Relaxed structures from a DFT study of HfBr4 adsorbed on amorphous SiO2 with 4.1 F per nm²

They can include metastable forms and reference structures, such as a clean host or a free molecule. Learned potentials proposed many of the starting structures, and made any amorphous part.

A slab (Br4F6H6HfO54Si29), relaxed in r2SCAN+rVV10 with the first 34 atoms held:
100
Lattice="12.0481 0 0 -0.1842 12.0409 0 0 0 31" pbc="T T F"
H 6.495 8.504 5
H 1.397 2.37 5.221
H 5.891 4.253 5.189
H 11.44 11.547 5.236
O 0.269 11.591 5.618
O 0.771 2.226 5.933
O 8.161 3.645 6.092
H 10.633 4.226 6.212
Si 6.606 3.958 6.436
Si 6.571 8.685 6.449
Si 0.771 0.764 6.654
O 7.192 10.182 6.744
H 2.94 4.14 6.884
Si 9.444 3.98 7.027
O 5.941 2.668 7.147
O 7.549 7.546 7.092
O 5.076 8.57 7.086
O 2.237 0.405 7.21
O 6.488 5.182 7.481
O 9.145 0.083 7.704
O 11.695 0.874 7.784
O 9.067 5.368 7.81
O 3.884 10.753 7.875
O 9.703 2.679 7.951
Si 7.654 6.183 7.968
Si 7.948 10.878 8
Si 3.326 0.06 8.346
Si 10.2 1.178 8.301
Si 4.285 9.267 8.312
O 8.806 9.659 8.647
O 2.967 8.441 8.835
O 6.863 11.426 9.101
O 5.329 9.28 9.562
O 2.308 11.819 9.685
Si 3.01 4.301 8.327
O 3.014 5.896 8.463
O 4.471 1.163 8.658
Si 5.355 2.516 8.658
O 4.378 3.746 8.987
O 1.796 3.601 9.14
O 7.314 6.456 9.52
Si 2.85 7.024 9.577
O 6.535 2.622 9.777
O 10.35 1.107 9.903
Si 9.182 9.484 10.224
O 1.406 6.792 10.285
O 10.66 10.031 10.507
O 11.739 3.293 10.556
O 4.132 7.034 10.583
O 9.041 3.194 10.747
Si 1.311 3.319 10.663
O 9.01 7.968 10.738
Si 7.1 11.501 10.709
Si 10.456 2.386 10.9
Si 4.976 8.395 10.921
Si 7.609 2.451 10.972
Si 7.671 7.081 10.958
Si 2.004 0.288 11.135
O 7.961 0.877 11.054
O 8.146 10.356 11.1
O 1.967 1.921 11.184
O 0.316 11.819 11.363
O 6.411 7.949 11.519
O 1.726 4.578 11.628
Si 1.185 6.114 11.749
O 5.846 11.371 11.729
Si 11.413 10.61 11.812
O 4.009 9.258 11.88
O 8 5.925 12.029
O 2.748 11.602 12.246
O 10.705 1.848 12.395
O 11.718 6.089 12.353
O 0.216 9.357 12.364
O 7.089 2.824 12.463
O 1.925 7.188 12.728
O 10.355 11.268 12.881
Si 3.358 10.276 12.961
Si 10.218 0.72 13.418
Si 1.133 8.475 13.375
Si 5.887 11.399 13.373
Si 8.544 5.665 13.514
F 9.181 4.222 13.571
O 8.714 1.069 13.845
Si 7.346 1.943 13.813
O 6.163 0.859 13.926
Si 11.309 6.469 13.897
O 9.713 6.693 13.938
O 2.276 9.49 13.88
F 7.121 10.552 13.853
O 4.541 10.75 13.941
O 0.069 7.788 14.397
F 7.367 5.758 14.533
Br 1.916 2.176 14.565
F 11.091 0.895 14.745
F 11.695 5.268 14.831
F 7.282 2.894 15.048
Hf 0.71 1.234 16.517
Br 0.273 10.812 16.515
Br 10.87 2.563 17.376
Br 2.378 1.539 18.278

A slab (Br4F6H6HfO54Si29), relaxed in r2SCAN+rVV10 with the first 34 atoms held:
100
Lattice="12.0481 0 0 -0.1842 12.0409 0 0 0 31" pbc="T T F"
H 6.495 8.504 5
H 1.397 2.37 5.221
H 5.891 4.253 5.189
H 11.44 11.547 5.236
O 0.269 11.591 5.618
O 0.771 2.226 5.933
O 8.161 3.645 6.092
H 10.633 4.226 6.212
Si 6.606 3.958 6.436
Si 6.571 8.685 6.449
Si 0.771 0.764 6.654
O 7.192 10.182 6.744
H 2.94 4.14 6.884
Si 9.444 3.98 7.027
O 5.941 2.668 7.147
O 7.549 7.546 7.092
O 5.076 8.57 7.086
O 2.237 0.405 7.21
O 6.488 5.182 7.481
O 9.145 0.083 7.704
O 11.695 0.874 7.784
O 9.067 5.368 7.81
O 3.884 10.753 7.875
O 9.703 2.679 7.951
Si 7.654 6.183 7.968
Si 7.948 10.878 8
Si 3.326 0.06 8.346
Si 10.2 1.178 8.301
Si 4.285 9.267 8.312
O 8.806 9.659 8.647
O 2.967 8.441 8.835
O 6.863 11.426 9.101
O 5.329 9.28 9.562
O 2.308 11.819 9.685
Si 3.009 4.3 8.329
O 3.009 5.895 8.47
O 4.471 1.163 8.658
Si 5.356 2.516 8.66
O 4.377 3.746 8.988
O 1.793 3.599 9.139
O 7.313 6.457 9.52
Si 2.847 7.026 9.581
O 6.535 2.62 9.782
O 10.351 1.106 9.903
Si 9.185 9.48 10.221
O 1.404 6.802 10.292
O 10.668 10.021 10.489
O 11.739 3.291 10.563
O 4.129 7.037 10.587
O 9.044 3.19 10.75
Si 1.311 3.321 10.664
O 9.01 7.966 10.739
Si 7.104 11.498 10.709
Si 10.458 2.382 10.904
Si 4.973 8.399 10.923
Si 7.611 2.447 10.976
Si 7.668 7.082 10.959
Si 2.005 0.292 11.134
O 7.963 0.873 11.056
O 8.153 10.355 11.098
O 1.97 1.924 11.184
O 0.316 11.823 11.356
O 6.41 7.953 11.52
O 1.728 4.583 11.623
O 5.851 11.364 11.73
Si 1.186 6.118 11.754
Si 11.417 10.605 11.792
O 4.003 9.263 11.88
O 7.994 5.926 12.031
O 0.232 9.358 12.341
O 2.746 11.612 12.253
O 10.707 1.837 12.398
O 11.72 6.092 12.361
O 7.1 2.816 12.472
O 1.928 7.189 12.737
O 10.346 11.25 12.854
Si 3.356 10.283 12.964
Si 10.226 0.698 13.412
Si 1.135 8.482 13.368
Si 5.894 11.39 13.375
Si 8.545 5.666 13.513
F 9.194 4.227 13.565
Si 7.362 1.933 13.82
O 6.18 0.847 13.931
O 8.731 1.058 13.857
Si 11.305 6.489 13.899
O 9.707 6.702 13.934
O 2.27 9.502 13.884
F 7.124 10.535 13.853
O 4.543 10.75 13.942
O 0.058 7.815 14.389
Br 1.76 2.469 14.527
F 7.371 5.748 14.536
F 11.132 0.815 14.726
F 11.696 5.303 14.852
F 7.29 2.887 15.053
Hf 0.482 1.762 16.533
Br 10.346 2.834 16.962
Br 0.469 11.385 17.001
Br 1.853 2.719 18.317
